Relaxed surfaces of ThGeO4 (I41/a)

Miller indices refer to the conventional cell with roughly a = 5.1 Å, c = 11.5 Å. A slab's termination, or an adsorbate's site, needn't be the most stable one. Unless it was free, the lattice is the bulk crystal's, which may come from another functional.

A (001) slab (4 Ge, 16 O and 4 Th atoms), relaxed in r2SCAN:
24
Lattice="5.1518 0 0 0 5.1518 0 0 0 26.099" pbc="T T F"
O 3.922 2.919 7.88
O 1.23 4.808 7.88
Ge 0 3.864 8.695
Th 2.576 1.288 8.753
O 4.308 0.007 9.618
O 0.844 2.569 9.618
O 1.802 0.043 10.721
O 3.349 2.533 10.721
Th 0 1.288 11.607
Ge 2.576 3.864 11.6
O 1.261 3.103 12.507
O 3.891 4.624 12.507
O 1.261 0.527 13.592
O 3.891 2.048 13.592
Ge 2.576 1.288 14.499
Th 0 3.864 14.492
O 1.802 2.619 15.378
O 3.349 5.109 15.378
O 4.308 2.583 16.481
O 0.844 5.144 16.481
Th 2.576 3.864 17.346
Ge 0 1.288 17.404
O 3.922 0.343 18.219
O 1.23 2.232 18.219

A (112) slab (8 Ge, 32 O and 8 Th atoms), relaxed in r2SCAN:
48
Lattice="6.8266 0 0 0 7.2857 0 0 0 27.5708" pbc="T T F"
O 5.097 7.027 7.965
O 2.757 4.336 8.428
O 4.902 2.538 8.603
O 2.276 1.347 8.764
Th 6.469 1.06 9
Th 3.336 6.427 9.035
Ge 3.252 2.812 9.091
O 0.789 6.155 9.182
Ge 6.813 4.828 9.906
O 0.47 3.166 9.968
O 5.097 5.022 10.094
O 4.726 0.539 10.543
O 3.155 3.093 10.917
O 0.713 0.606 11.384
O 2.859 6.017 11.461
O 0.325 5.029 11.79
Ge 4.67 0.906 12.245
Th 1.263 2.668 12.211
Ge 1.348 6.474 12.184
Th 4.543 4.521 12.285
O 5.65 2.379 12.418
O 3.103 1.299 13.007
O 5.178 6.709 13.101
O 2.653 4.21 13.649
O 1.281 6.718 13.922
O 5.582 4.22 14.47
O 0.831 2.344 14.564
O 5.111 1.264 15.153
Ge 6.09 2.737 15.326
Th 6.217 6.407 15.285
Th 2.671 0.975 15.36
Ge 2.586 4.454 15.387
O 3.609 5.9 15.781
O 1.075 4.911 16.11
O 3.221 3.036 16.187
O 0.778 0.55 16.654
O 6.034 3.104 17.028
O 5.663 5.906 17.477
O 3.463 0.477 17.602
Ge 3.947 6.101 17.665
O 3.145 4.773 18.388
Ge 0.682 0.831 18.48
Th 0.597 4.502 18.536
Th 4.291 2.583 18.571
O 1.657 2.296 18.806
O 5.858 1.105 18.968
O 1.177 6.592 19.143
O 5.663 3.902 19.606

A (103) slab (8 Ge, 32 O and 8 Th atoms), relaxed in r2SCAN:
48
Lattice="5.1518 0 0 -2.5759 9.6462 0 0 0 27.7238" pbc="T T F"
O 3.377 2.218 7.948
O -0.177 9.039 7.918
O -0.728 6.218 8.251
Ge 3.288 0.669 8.63
O 0.702 3.177 8.943
Th 3.841 4.258 8.87
Th -1.362 7.91 9.447
O 4.661 0.008 9.54
O 2.359 6.078 9.843
O 2.209 0.853 10.203
Ge 1.288 2.413 10.369
O 2.65 3.46 10.795
O -0.173 4.981 10.938
O 0.467 7.683 11.055
Ge 1.205 6.07 11.153
O 0.016 2.147 11.553
Th 3.902 0.149 11.939
O -2.032 8.322 11.944
O 2.027 5.594 12.648
Th 3.847 3.97 12.741
O 2.607 1.925 13.064
Ge -1.3 7.79 13.468
O -0.57 6.184 13.57
O 0.038 8.916 13.748
O -0.038 0.779 13.976
O 0.57 3.51 14.154
Ge 1.3 1.905 14.256
O 2.545 7.769 14.66
Th 1.305 5.725 14.983
O 3.125 4.1 15.075
O 2.032 1.373 15.78
Th 1.25 9.546 15.785
O -0.016 7.547 16.17
Ge 3.947 3.625 16.571
O -0.467 2.012 16.669
O 0.173 4.714 16.786
O 2.502 6.235 16.929
Ge -1.288 7.282 17.355
O -2.209 8.842 17.521
O 2.792 3.617 17.88
O 3.067 0.04 18.184
Th 1.362 1.785 18.277
O -0.702 6.518 18.78
Th 1.311 5.436 18.854
Ge 1.864 9.026 19.094
O 0.728 3.477 19.473
O 0.177 0.656 19.806
O 1.775 7.477 19.776

A (110) slab (6 Ge, 24 O and 6 Th atoms), relaxed in r2SCAN:
36
Lattice="6.8266 0 0 -2.9388 6.1617 0 0 0 25.4982" pbc="T T F"
O -1.724 3.938 7.606
O 3.355 6.11 8.081
Th 1.594 0.047 8.218
O 3.733 1.266 8.378
O 1.112 2.229 8.514
Ge 4.265 2.901 8.653
O 0.285 4.811 9.459
Ge 0.388 3.086 9.797
O 3.198 3.776 9.774
Th 2.253 6.044 9.892
O 5.508 2.442 10.033
O 0.766 0.127 10.407
O 3.28 0.746 11.429
O 1.142 2.946 11.405
Ge 1.737 0.001 11.867
Th 3.618 3.056 11.948
O 2.717 5.286 12.212
O -1.29 4.431 12.294
O 5.178 1.731 13.204
O 1.171 0.876 13.287
Th 0.27 3.106 13.55
Ge 2.151 6.161 13.631
O 2.746 3.215 14.094
O 0.608 5.416 14.069
O 3.122 6.035 15.091
O -1.62 3.72 15.465
Th 1.635 0.118 15.607
O 0.69 2.386 15.724
Ge 3.5 3.076 15.701
O 3.603 1.351 16.039
Ge -0.377 3.261 16.845
O 2.776 3.933 16.984
O 0.155 4.896 17.121
Th 2.294 6.115 17.28
O 0.533 0.051 17.417
O 5.612 2.224 17.892
